Relaxed structures: amorphous SiO2/HfO2 with an oxide layer of 75% Tm and 25% Pa

Each slab has the added oxide between SiO2 below and HfO2 above. Learned potentials melted, quenched and relaxed it. DFT then relaxed only its middle, for up to 12 steps.

A slab (Hf24O110Pa2Si24Tm6), relaxed in r2SCAN:
166
Lattice="10.5 0 0 0 10.5 0 0 0 29" pbc="T T F"
O 3.696 0.195 5.089
O 1.957 2.213 5.127
O 0.95 10.071 5.176
O 6.264 9.827 5.289
Si 2.177 0.62 5.549
O 7.103 7.134 5.463
O 8.821 9.131 5.472
O 6.562 4.452 5.557
O 1.336 4.87 5.643
O 9.173 5.46 5.553
O 0.394 7.495 5.804
Si 5.102 0.3 5.946
O 3.919 3.954 5.902
Si 7.304 8.705 5.917
Si 2.313 3.588 5.993
Si 7.601 5.665 6
Si 10.387 9.056 5.96
O 5.554 1.892 6.065
Si 0.138 5.901 6.154
Si 5.445 3.518 6.359
O 2.238 0.575 7.158
O 4.855 10.169 7.43
O 2.057 3.175 7.541
O 6.982 8.707 7.531
O 10.259 9.547 7.503
O 7.612 5.646 7.622
O 0.058 5.784 7.768
O 5.776 3.847 7.949
Si 1.889 1.726 8.225
O 2.907 5.762 8.309
O 4.657 7.613 8.335
Si 5.565 8.991 8.295
O 0.335 1.472 8.621
Si 6.919 4.729 8.753
Si 10.296 10.442 8.831
Si 1.341 5.925 8.851
Si 4.274 6.256 9.166
O 2.852 1.654 9.491
O 5.774 5.637 9.512
O 7.939 3.987 9.743
O 1.329 7.327 9.683
O 0.934 4.699 9.81
O 5.795 9.486 9.795
O 0.963 9.833 9.766
O 8.991 10.468 9.815
Si 1.659 8.653 10.576
O 3.63 6.15 10.655
O 3.26 9.165 10.652
O 4.763 1.116 10.865
Si 4.686 9.971 10.854
Si 3.114 1.986 11.061
O 8.035 1.835 11.344
Si 8.267 3.479 11.267
Si 0.849 4.129 11.292
Si 8.832 0.359 11.411
O 1.489 2.636 11.355
O 3.911 3.466 11.378
O 9.773 3.927 11.706
Si 3.491 5.057 11.87
O 1.232 8.569 12.137
O 7.077 3.973 12.243
O 1.872 4.999 12.217
O 10.19 0.551 12.257
O 5.117 9.435 12.311
O 8.131 9.701 12.336
O 2.922 0.969 12.361
Tm 5.749 2.264 12.512
O 4.43 5.596 13.01
Tm 1.123 1.688 13.346
O 7.905 6.831 13.349
Tm 3.019 9.262 13.318
O 6.88 1.016 13.823
Tm 10.161 9.315 13.809
Tm 6.344 5.375 13.862
Pa 6.55 9.329 14.018
O 4.717 3.192 14.051
O 1.467 10.298 14.359
O 5.607 7.525 14.467
O 0.724 3.294 14.59
O 10.314 7.089 14.576
Si 8.694 6.961 14.739
O 4.531 9.974 14.69
O 2.677 7.604 14.952
O 9.666 0.781 15.171
O 7.468 3.433 15.165
O 8.408 8.554 15.234
O 2.972 1.591 15.345
Si 3.915 2.95 15.421
Hf 7.867 1.499 15.579
O 8.079 5.907 15.772
O 5.378 5.33 15.906
Hf 4.302 7.033 15.937
Si 1.229 3.799 16.017
O 2.877 4.084 15.961
O 6.717 10.429 16.097
Hf 1.079 7.112 16.24
O 0.411 9.072 16.275
Hf 4.532 0.407 16.44
Hf 1.069 0.512 16.418
O 5.047 2.429 16.502
O 0.628 5.199 16.489
Pa 7.019 4.357 17.013
O 4.865 8.642 16.981
O 0.825 2.568 17.086
O 2.79 0.36 17.605
O 7.621 2.204 17.57
O 2.911 6.822 17.553
Tm 9.142 8.973 17.664
O 10.408 7.274 17.945
O 10.299 0.405 18.033
O 7.217 7.558 18.084
O 5.334 0.393 18.351
O 5.898 4.887 18.639
O 8.517 5.051 18.658
Hf 5.891 8.916 18.659
O 7.612 9.988 19.033
Hf 0.146 2.23 19.105
O 0.516 4.146 19.295
Hf 7.061 1.348 19.393
Hf 3.341 7.241 19.431
Hf 10.345 5.957 19.483
O 3.773 9.183 19.455
Hf 3.581 0.716 19.58
Hf 7.148 6.172 19.612
O 1.875 1.75 19.978
O 8.805 2.114 20.045
O 5.373 7.318 19.997
O 5.195 1.936 20.13
O 1.565 7.12 20.097
O 8.82 7.179 20.166
O 3.495 0.698 21.734
O 6.999 0.699 21.734
O 10.498 0.698 21.735
O -0.001 5.947 21.733
O 3.502 5.949 21.734
O 7.004 5.948 21.73
O 0.002 3.226 21.932
O 3.503 3.226 21.934
O 7.005 3.227 21.931
O 0.002 8.476 21.928
O 3.502 8.477 21.928
O 7.001 8.476 21.925
Hf 1.751 2.114 22.22
Hf 5.255 2.116 22.218
Hf 8.752 2.114 22.22
Hf 1.752 7.365 22.215
Hf 5.251 7.365 22.213
Hf 8.752 7.364 22.213
Hf 0.002 4.7 23.32
Hf 3.503 4.7 23.32
Hf 7.005 4.703 23.318
Hf 7 9.949 23.317
Hf 0 9.95 23.318
Hf 3.501 9.952 23.318
O 1.749 0.746 23.692
O 5.249 0.747 23.69
O 8.75 0.747 23.695
O 1.752 3.554 23.748
O 5.256 3.556 23.745
O 8.753 3.557 23.745
O 1.753 5.995 23.689
O 5.255 5.997 23.687
O 8.752 5.999 23.691
O 1.751 8.805 23.74
O 5.252 8.805 23.741
O 8.749 8.806 23.737

A slab (Hf24O110Pa2Si24Tm6), relaxed in r2SCAN:
166
Lattice="10.5 0 0 0 10.5 0 0 0 29" pbc="T T F"
O 6.327 1.685 5.147
O 8.274 3.358 5.065
O 5.627 4.313 5.381
O 10.084 5.055 5.474
O 4.597 10.316 5.507
O 1.891 0.118 5.606
Si 6.782 3.162 5.637
O 0.167 2.249 5.78
Si 9.652 3.538 5.921
O 1.067 7.062 5.927
O 9.02 7.674 5.947
O 9.786 10.264 5.906
O 7.184 9.766 6.009
Si 5.993 0.391 6.074
O 3.271 8.268 6.146
O 3.303 5.57 6.222
Si 3.222 9.884 6.227
Si 0.534 0.724 6.309
Si 10.114 6.482 6.285
Si 8.67 9.215 6.437
Si 4.653 4.762 6.646
Si 2.508 6.942 6.639
O 6.888 3.154 7.265
O 4.352 3.371 7.483
O 9.363 3.619 7.505
O 5.704 0.952 7.598
O 5.41 5.811 7.612
O 3.261 10.345 7.779
O 0.81 0.624 7.938
O 9.987 6.098 7.877
Si 5.638 2.513 8.072
O 8.748 9.251 8.059
O 2.224 7.022 8.231
Si 9.175 4.836 8.543
O 6.569 7.898 8.557
Si 2.168 0.381 8.828
O 7.698 5.417 8.807
Si 6.348 6.304 8.812
O 1.973 4.585 9.121
Si 7.677 8.857 9.17
O 2.463 1.884 9.435
O 5.795 2.468 9.64
Si 2.026 6.189 9.653
O 9.701 4.273 9.915
O 2.138 9.814 10.011
Si 2.348 3.353 10.12
O 5.744 6.225 10.278
O 0.645 6.836 10.379
O 7.686 9.275 10.64
O 3.791 3.57 10.893
O 3.014 6.173 10.878
Si 5.302 2.939 11.103
O 1.224 3.47 11.323
Si 10.084 3.681 11.348
O 0.402 0.333 11.532
O 9.314 2.298 11.621
O 6.353 4.053 11.587
Si 1.814 10.085 11.58
Si 6.065 5.657 11.783
Si 0.729 7.257 11.962
O 5.235 1.7 12.126
O 7.466 6.418 12.217
O 3.021 0.339 12.293
O 1.559 8.646 12.277
O 9.623 4.761 12.43
O 9.644 7.464 12.499
Si 9.945 1.123 12.574
O 4.93 5.871 12.822
Tm 7.758 8.88 12.838
Tm 3.022 5.035 12.85
Si 8.867 6.043 13.035
Si 3.977 1.395 13.143
O 1.343 6.31 13.06
O 8.814 0.153 13.226
O 3.131 2.731 13.455
O 0.217 1.743 13.813
O 6.474 9.053 14.374
O 4.36 0.653 14.523
O 8.638 5.968 14.573
O 3.22 6.133 14.841
Pa 2.227 8.127 14.937
O 1.598 10.033 14.997
Tm 1.992 1.692 15.251
O 0.985 4.564 15.304
Tm 9.201 1.132 15.444
O 8.078 2.885 15.773
Hf 5.539 10.024 15.827
Tm 9.468 4.554 16.013
O 0.626 7.514 15.98
O 3.983 8.568 16.028
O 7.278 0.461 16.193
O 3.494 3.044 16.174
Hf 2.582 4.828 16.231
O 0.288 2.335 16.268
O 5.247 1.018 17.496
Hf 7.205 2.137 17.496
O 9.229 6.13 17.628
O 2.406 6.311 17.647
O 9.257 1.077 17.708
O 2.172 1.167 17.772
O 5.557 6.33 17.797
O 9.235 8.769 17.817
O 5.729 8.992 17.773
O 5.718 3.512 17.949
O 9.163 3.566 18.013
Tm 7.42 7.478 18.026
Hf 0.39 7.575 18.032
O 2.127 8.807 17.984
O 2.033 3.786 18.058
Hf 3.874 2.423 18.155
Hf 4.011 7.63 18.166
Hf 0.406 2.385 18.279
O 7.226 0.989 19.272
Hf 5.736 4.965 19.429
Pa 9.098 10.248 19.368
Hf 2.183 10.262 19.389
Hf 5.587 10.299 19.388
Hf 9.095 4.947 19.466
O 0.46 6.188 19.523
Hf 2.202 5.134 19.555
O 7.436 6.17 19.622
O 0.465 0.92 19.689
O 3.893 0.932 19.664
O 3.915 6.231 19.711
O 3.972 8.897 19.821
O 3.903 3.667 19.859
O 0.387 8.882 19.854
O 7.348 8.936 19.855
O 0.377 3.66 19.963
O 7.406 3.714 19.979
O 2.151 4.799 21.577
O 5.653 4.803 21.578
O 9.144 4.804 21.579
O 2.151 10.048 21.572
O 5.652 10.052 21.573
O 9.143 10.052 21.573
O 2.155 2.273 21.767
O 5.656 2.275 21.773
O 9.154 2.276 21.771
O 2.154 7.522 21.769
O 5.654 7.524 21.773
O 9.153 7.525 21.771
Hf 0.405 3.388 22.059
Hf 3.905 3.388 22.059
Hf 7.404 3.393 22.062
Hf 0.404 8.636 22.055
Hf 3.906 8.637 22.056
Hf 7.404 8.642 22.059
Hf 2.154 0.801 23.155
Hf 5.655 0.802 23.159
Hf 9.153 0.803 23.157
Hf 2.154 6.051 23.159
Hf 5.655 6.052 23.163
Hf 9.153 6.054 23.162
O 0.403 4.758 23.53
O 3.904 4.757 23.532
O 7.402 4.759 23.54
O 0.402 10.007 23.525
O 3.903 10.007 23.527
O 7.402 10.008 23.535
O 0.406 1.948 23.584
O 3.904 1.947 23.585
O 7.405 1.95 23.585
O 0.405 7.199 23.585
O 3.903 7.199 23.586
O 7.405 7.201 23.587

A slab (Hf24O110Pa2Si24Tm6), relaxed in r2SCAN:
166
Lattice="10.5 0 0 0 10.5 0 0 0 30" pbc="T T F"
O 10.432 10.447 5.428
O 2.629 0.649 5.529
O 0.204 5.222 5.527
O 2.8 4.302 5.646
O 7.85 9.579 5.552
O 0.784 2.546 5.707
O 8.093 5.905 5.717
O 5.471 4.987 5.758
O 6.049 7.687 5.911
O 9.876 7.841 5.88
O 5.212 10.276 5.925
Si 1.084 0.961 6.01
Si 1.238 4.073 6.108
Si 9.383 9.387 6.122
O 4.524 2.376 6.242
Si 6.55 6.152 6.224
Si 9.622 6.257 6.227
Si 4.257 4.004 6.341
Si 6.425 9.243 6.309
Si 4.026 0.804 6.398
O 1.032 0.646 7.598
O 1.184 4.244 7.719
O 9.28 9.691 7.727
O 6.723 6.075 7.819
O 9.85 6.064 7.846
O 3.598 0.367 7.931
O 4.113 4.438 7.899
O 6.734 9.429 7.912
Si 2.177 0.593 8.72
Si 0.467 5.274 8.739
Si 8.024 10.09 8.675
O 7.815 1.216 8.765
O 5.628 2.714 9.045
Si 6.128 6.351 9.3
O 1.087 6.802 9.335
Si 4.636 3.958 9.355
O 4.784 7.237 9.395
O 1.906 9.608 9.394
O 1.835 1.79 9.701
Si 6.889 2.042 9.847
O 0.612 4.301 10.05
O 5.673 4.985 10.026
Si 1.553 8.177 10.095
O 8.356 9.397 10.085
O 7.216 7.063 10.215
O 3.307 3.801 10.278
Si 1.793 3.224 10.5
O 7.925 2.997 10.691
O 4.961 9.382 10.651
O 6.168 1.076 10.906
Si 4.427 7.88 10.863
O 2.817 7.725 10.969
Si 8.03 8.131 11.073
O 0.625 8.845 11.345
Si 5.014 0.178 11.606
O 9.285 7.215 11.58
O 3.496 0.704 11.78
O 1.474 2.721 11.98
Tm 1.52 0.393 12.304
Si 8.098 2.934 12.328
O 4.839 7.318 12.302
O 7.465 8.828 12.393
Si 10.425 7.88 12.504
O 8.684 1.442 12.725
O 6.598 3.186 12.865
O 9.015 4.029 13.1
O 5.55 10.427 13.11
O 0.901 6.913 13.315
O 3.258 5.348 13.515
O 2.481 9.256 13.458
O 9.84 8.792 13.745
Tm 2.443 3.423 13.83
O 4.326 2.319 13.86
Pa 3.288 7.284 13.906
Pa 7.733 10.359 13.878
Si 5.827 2.765 14.219
O 1.697 1.214 14.3
Tm 3.754 0.272 14.413
Si 9.525 4.281 14.64
O 0.531 3.7 14.768
O 6.648 1.505 14.855
O 9.378 5.848 15.01
O 4.547 8.779 15.055
O 5.728 4.09 15.174
Hf 10.393 7.465 15.32
O 9.362 0.192 15.559
O 7.248 9.31 15.617
Tm 0.217 1.787 15.844
O 8.834 3.331 15.797
O 1.748 7.122 15.826
O 3.155 3.588 15.913
Si 4.468 4.541 16.088
O 4.101 6.124 16.082
O 4.06 0.437 16.588
Hf 5.503 9.484 16.662
O 9.373 8.067 17.016
Hf 8.486 10.153 17.333
O 6.673 0.552 17.596
O 4.793 4.186 17.632
O 1.491 1.421 17.734
O 9.335 1.573 17.736
Hf 2.85 6.755 17.677
O 4.192 8.371 17.762
Hf 8.478 3.523 17.861
O 7.138 5.146 17.934
O 9.663 5.194 17.852
O 1.945 4.95 18.027
O 1.633 8.435 17.953
O 6.877 8.375 18.017
Tm 2.988 3.076 18.111
Tm 2.879 10.142 18.205
Hf 8.271 6.752 18.293
O 9.764 9.986 18.992
O 7.066 2.971 19.236
O 4.475 6.335 19.179
Hf 0.21 1.442 19.378
Hf 5.704 4.604 19.415
Hf 0.488 4.979 19.44
O 4.66 10.145 19.415
Hf 5.944 1.25 19.487
O 9.759 3.273 19.474
Hf 5.47 8.074 19.469
Hf 0.441 8.433 19.53
O 4.53 2.827 19.656
O 9.683 6.856 19.719
O 1.687 3.06 19.914
O 1.753 6.717 19.861
O 7.039 6.689 20.019
O 1.623 10.208 19.991
O 7.287 10.392 20.063
O 5.73 8.425 21.436
O 0.58 4.949 21.549
O 5.771 4.98 21.525
O 0.433 1.323 21.561
O 0.563 8.38 21.631
O 5.877 1.426 21.729
O 3.142 4.929 21.731
O 3.065 8.391 21.672
O 3.082 1.273 21.817
Hf 2.242 3.137 21.959
O 8.337 4.63 22.021
Hf 2.035 6.592 21.977
Hf 1.953 10.088 22.041
Hf 7.068 10.086 21.965
Hf 7.278 6.456 22.148
O 8.313 8.482 22.192
O 8.387 0.998 22.617
Hf 7.189 2.935 23.107
Hf 4.552 8.364 23.086
Hf 9.916 4.816 23.205
Hf 4.671 5.065 23.24
Hf 9.974 8.157 23.243
Hf 4.604 1.178 23.339
Hf 10.149 1.478 23.338
O 3.828 3.142 23.409
O 0.912 3.141 23.484
O 0.722 6.568 23.547
O 5.9 6.894 23.522
O 5.847 9.901 23.535
O 3.408 6.682 23.576
O 3.297 10.025 23.648
O 8.782 6.508 23.666
O 0.32 10.053 23.691
O 8.999 3.088 24.047
O 6.36 4.421 24.026
O 6.129 1.868 24.346

A slab (Hf24O110Pa2Si24Tm6), relaxed in r2SCAN:
166
Lattice="10.5 0 0 0 10.5 0 0 0 29" pbc="T T F"
O 8.019 7.15 5.117
O 6.321 9.27 5.222
O 5.318 6.712 5.369
O 4.869 4.063 5.51
O 8.17 0.663 5.572
O 5.598 1.404 5.744
Si 6.573 7.713 5.695
O 0.346 6.641 5.764
O 3.066 2.214 5.922
Si 6.651 0.181 6.009
O 2.818 5.676 6.015
Si 4.449 5.534 6.109
O 0.367 1.914 6.16
Si 4.62 2.615 6.242
Si 9.285 6.987 6.155
O 8.524 3.012 6.341
Si 9.27 1.555 6.437
O 1.88 10.378 6.487
Si 1.857 1.486 6.719
Si 1.638 6.504 6.766
O 9.398 8.479 6.808
O 8.886 5.684 7.038
O 2.342 7.92 7.086
O 6.735 7.722 7.315
Si 8.494 4.187 7.454
O 6.513 10.289 7.607
O 4.791 5.529 7.705
Si 1.972 9.331 7.721
O 9.37 0.597 7.76
O 4.869 2.918 7.843
Si 9.541 9.507 8.064
O 7.057 4.287 8.154
O 1.124 5.967 8.232
O 2.27 1.735 8.307
Si 6.81 8.898 8.425
O 9.59 3.572 8.482
Si 5.484 4.293 8.499
O 0.569 9.319 8.557
O 3.149 9.835 8.713
O 8.304 9.141 9.086
Si 2.972 0.766 9.421
O 5.895 8.557 9.679
Si 0.663 6.433 9.758
O 9.837 7.297 9.949
O 4.355 1.401 9.989
O 5.019 4.108 10.039
Si 9.95 3.668 10.076
O 1.926 7.233 10.433
O 0.547 2.545 10.53
O 0.26 5.015 10.45
O 2.027 0.411 10.66
O 8.499 3.464 10.809
Si 4.617 2.747 10.869
Tm 8.758 8.417 11.317
Si 5.63 8.598 11.301
O 4.044 8.566 11.498
O 10.068 9.975 11.461
O 3.16 2.92 11.627
O 5.988 2.505 11.766
Si 1.543 2.593 11.835
Si 2.645 7.749 11.819
Si 1.067 10.32 11.835
O 6.271 7.217 11.878
O 6.62 9.723 11.921
Si 7.422 3.389 12.034
O 6.939 4.872 12.371
O 1.752 8.995 12.505
O 1.173 1.22 12.733
O 2.8 6.539 12.805
O 0.944 3.635 12.881
Si 7.096 6.352 12.982
O 8.6 6.966 12.975
O 8.077 2.611 13.251
Tm 6.997 0.635 13.622
O 8.935 0.486 14.143
Tm 1.809 5.171 14.116
Tm 10.133 2.292 14.247
O 0.627 6.903 14.422
O 6.725 6.325 14.559
O 0.824 0.144 15.142
O 10.097 4.48 15.071
O 6.918 9.32 15.133
O 3.613 5.256 15.16
Tm 9.174 6.422 15.208
O 3.548 9.657 15.228
Pa 1.401 8.574 15.488
O 6.398 1.142 15.722
O 1.347 2.859 15.671
O 4.146 2.443 15.775
O 6.314 3.871 15.93
Hf 5.289 5.596 15.888
O 9.792 8.352 16.008
Tm 8.747 10.155 16.033
Pa 2.533 1.179 16.267
Hf 5.271 9.436 16.252
Si 5.682 2.462 16.371
O 4.998 7.515 16.764
O 9.375 2.205 16.921
Hf 0.083 3.872 17.009
O 1.778 7.189 17.001
O 9.261 5.406 17.3
O 1.694 9.896 17.306
O 4.306 0.34 17.395
O 5.188 5.377 17.934
O 5.737 2.353 18.031
O 1.724 4.749 18.116
O 8.705 10.425 18.145
O 1.917 1.796 18.321
O 5.914 9.186 18.479
Hf 5.016 7.332 18.847
Hf 8.882 1.925 18.912
Hf 1.8 6.865 18.944
O 8.489 7.512 18.861
Hf 5.369 0.514 19.118
O 10.267 3.409 19.126
O 3.24 8.447 19.059
O 7.67 3.651 19.185
Hf 8.768 5.508 19.224
Hf 1.891 10.21 19.254
Hf 5.665 4.135 19.389
O 0.595 8.577 19.38
Hf 9.203 9.139 19.53
Hf 1.972 3.445 19.566
O 3.878 3.305 19.738
O 3.574 6.136 19.845
O 10.499 0.672 19.867
O 7.186 0.997 19.898
O 0.127 6.047 19.903
O 6.73 6.013 19.853
O 3.583 0.604 19.955
O 1.845 4.705 21.494
O 5.34 4.707 21.497
O 8.849 4.709 21.497
O 1.84 9.957 21.489
O 5.35 9.958 21.49
O 8.844 9.959 21.489
O 1.848 1.985 21.677
O 5.343 1.986 21.683
O 8.846 1.985 21.683
O 1.845 7.231 21.687
O 5.345 7.233 21.685
O 8.843 7.234 21.685
Hf 0.096 0.866 21.97
Hf 3.595 0.867 21.968
Hf 7.094 0.868 21.971
Hf 0.094 6.115 21.98
Hf 3.594 6.114 21.98
Hf 7.093 6.117 21.977
Hf 1.847 3.449 23.076
Hf 5.344 3.45 23.078
Hf 8.848 3.45 23.076
Hf 1.845 8.7 23.074
Hf 5.346 8.702 23.074
Hf 8.844 8.705 23.074
O 7.095 4.744 23.448
O 0.094 9.995 23.445
O 3.592 9.991 23.436
O 7.096 9.997 23.446
O 0.098 2.3 23.496
O 3.594 2.297 23.503
O 7.094 2.303 23.499
O 0.099 4.743 23.454
O 3.59 4.741 23.453
O 0.093 7.553 23.502
O 3.597 7.551 23.506
O 7.093 7.554 23.503

A slab (Hf24O110Pa2Si24Tm6), relaxed in r2SCAN:
166
Lattice="10.5 0 0 0 10.5 0 0 0 30" pbc="T T F"
O 5.676 0.878 5.468
O 5.989 3.707 5.6
O 4.788 8.552 5.684
O 7.83 5.786 5.875
O 5.156 6.067 6.23
Si 5.959 2.256 6.35
O -0.001 6.681 6.322
Si 5.198 10.013 6.287
Si 6.423 5.077 6.376
O 2.629 6.923 6.362
Si 4.192 7.309 6.59
O 2.158 2.069 6.744
O 1.403 4.589 6.739
Si 8.938 6.659 6.73
O 8.448 8.192 6.723
O 8.978 0.225 6.958
O 7.445 2.252 6.973
O 3.774 10.405 6.956
Si 1.363 6.176 7.062
O 10.113 2.678 7.266
O 6.44 9.789 7.308
O 4.737 2.256 7.45
Si 1.163 3.161 7.426
Si 3.377 1.341 7.54
Si 8.029 9.513 7.516
Si 8.837 1.728 7.57
O 6.666 4.734 7.97
O 8.926 6.031 8.241
O 4.245 7.67 8.187
O 1.363 6.406 8.69
O 6.693 7.176 8.811
Si 7.486 5.762 8.924
O 2.813 1.052 9.037
O 1.645 3.34 8.981
O 8.263 9.516 9.126
O 8.643 1.626 9.178
Si 5.213 7.354 9.428
O 4.876 5.746 9.811
Si 2.408 2.339 9.983
Si 8.503 0.317 10.125
Si 1.447 6.994 10.151
O 1.717 8.543 10.158
O 3.546 3.418 10.428
O 7.706 5.204 10.437
Si 3.782 5.004 10.719
O 4.916 8.242 10.745
O 2.623 6.117 10.932
O 7.154 0.623 10.957
O 0.131 6.561 10.993
O 9.786 0.216 11.136
O 4.455 0.54 11.193
O 1.566 1.628 11.153
Tm 2.951 9.601 11.394
Si 5.836 0.949 11.811
Si 7.787 5.627 12.024
Si 0.435 0.874 12.124
O 4.332 4.864 12.247
O 7.363 7.153 12.169
O 5.709 2.464 12.345
Si 0.211 5.965 12.486
O 9.246 5.298 12.706
O 1.264 4.785 12.832
Tm 5.694 8.193 12.783
O 6.845 4.645 12.925
O 1.399 10.287 12.891
Si 5.439 3.905 12.962
O 6.125 10.465 13.145
O 10.357 1.916 13.171
O 3.464 8.578 13.236
O 0.638 7.143 13.555
Pa 3.013 6.267 14.135
O 4.959 6.64 14.059
O 8.42 9.695 14.195
Si 7.204 0.17 14.406
Tm 0.44 3.457 14.36
O 4.627 3.766 14.392
O 7.545 1.783 14.541
Tm 9.666 8.127 14.898
Tm 2.449 9.695 14.89
O 8.104 6.541 14.969
O 1.913 5.027 15.307
O 6.242 10.274 15.644
Si 7.816 2.86 15.713
O 9.197 3.674 15.68
O 6.688 4.11 15.756
O 3.006 7.744 15.828
Si 5.04 4.032 15.949
O 0.707 9.209 15.983
O 3.55 0.468 16.316
O 1.33 2.668 16.302
O 4.396 5.394 16.484
O 0.031 6.607 16.54
O 4.665 2.742 16.84
Pa 7.755 6.104 16.797
O 8.572 8.149 16.944
Hf 5.474 0.819 17.101
O 7.437 2.107 17.124
Tm 0.916 4.744 17.238
O 6.058 7.366 17.398
Hf 4.052 7.159 17.505
Hf 2.627 1.975 17.572
Hf 0.81 8.059 17.669
O 2.123 6.306 18.234
O 9.372 4.824 18.329
O 6.678 4.797 18.359
O 2.771 8.776 18.355
O 6.604 10.065 18.368
O 2.569 3.745 18.546
O 9.873 9.803 18.464
O 4.305 0.868 18.848
Hf 8.151 8.755 18.765
Hf 8.003 3.176 18.921
O 1.592 1.007 19.024
O 10.172 7.443 19.274
O 9.564 2.199 19.517
O 4.415 6.578 19.463
O 6.545 2.212 19.778
O 7.697 7.022 19.772
Hf 2.884 10.095 19.818
Hf 2.86 5.171 19.899
Hf 10.195 0.436 20.013
Hf 6.14 5.673 20.088
Hf 9.652 5.771 20.13
Hf 6.157 0.382 20.178
O 0.946 4.866 20.534
O 8.096 9.987 20.52
O 4.6 4.375 20.642
O 7.995 4.492 20.612
O 1.12 9.607 20.678
O 4.644 9.591 20.673
O 2.808 0.428 22.257
O 6.308 0.432 22.258
O 9.801 0.433 22.258
O 2.809 5.678 22.256
O 6.307 5.681 22.256
O 9.8 5.682 22.257
O 2.813 3.152 22.448
O 2.814 8.403 22.45
O 6.313 3.155 22.454
O 9.812 3.156 22.454
O 6.314 8.405 22.454
O 9.812 8.407 22.454
Hf 1.063 4.269 22.741
Hf 4.563 4.27 22.741
Hf 8.061 4.272 22.744
Hf 1.063 9.519 22.741
Hf 4.564 9.519 22.742
Hf 8.062 9.522 22.745
Hf 2.813 1.683 23.841
Hf 6.313 1.684 23.844
Hf 9.812 1.686 23.843
Hf 2.813 6.932 23.839
Hf 6.313 6.932 23.843
Hf 9.812 6.935 23.842
O 1.06 0.39 24.211
O 4.563 0.39 24.213
O 8.058 0.393 24.218
O 1.06 5.64 24.209
O 4.562 5.639 24.212
O 8.058 5.642 24.216
O 1.065 2.831 24.267
O 4.561 2.831 24.268
O 8.064 2.834 24.269
O 1.065 8.08 24.267
O 4.562 8.081 24.268
O 8.064 8.084 24.27
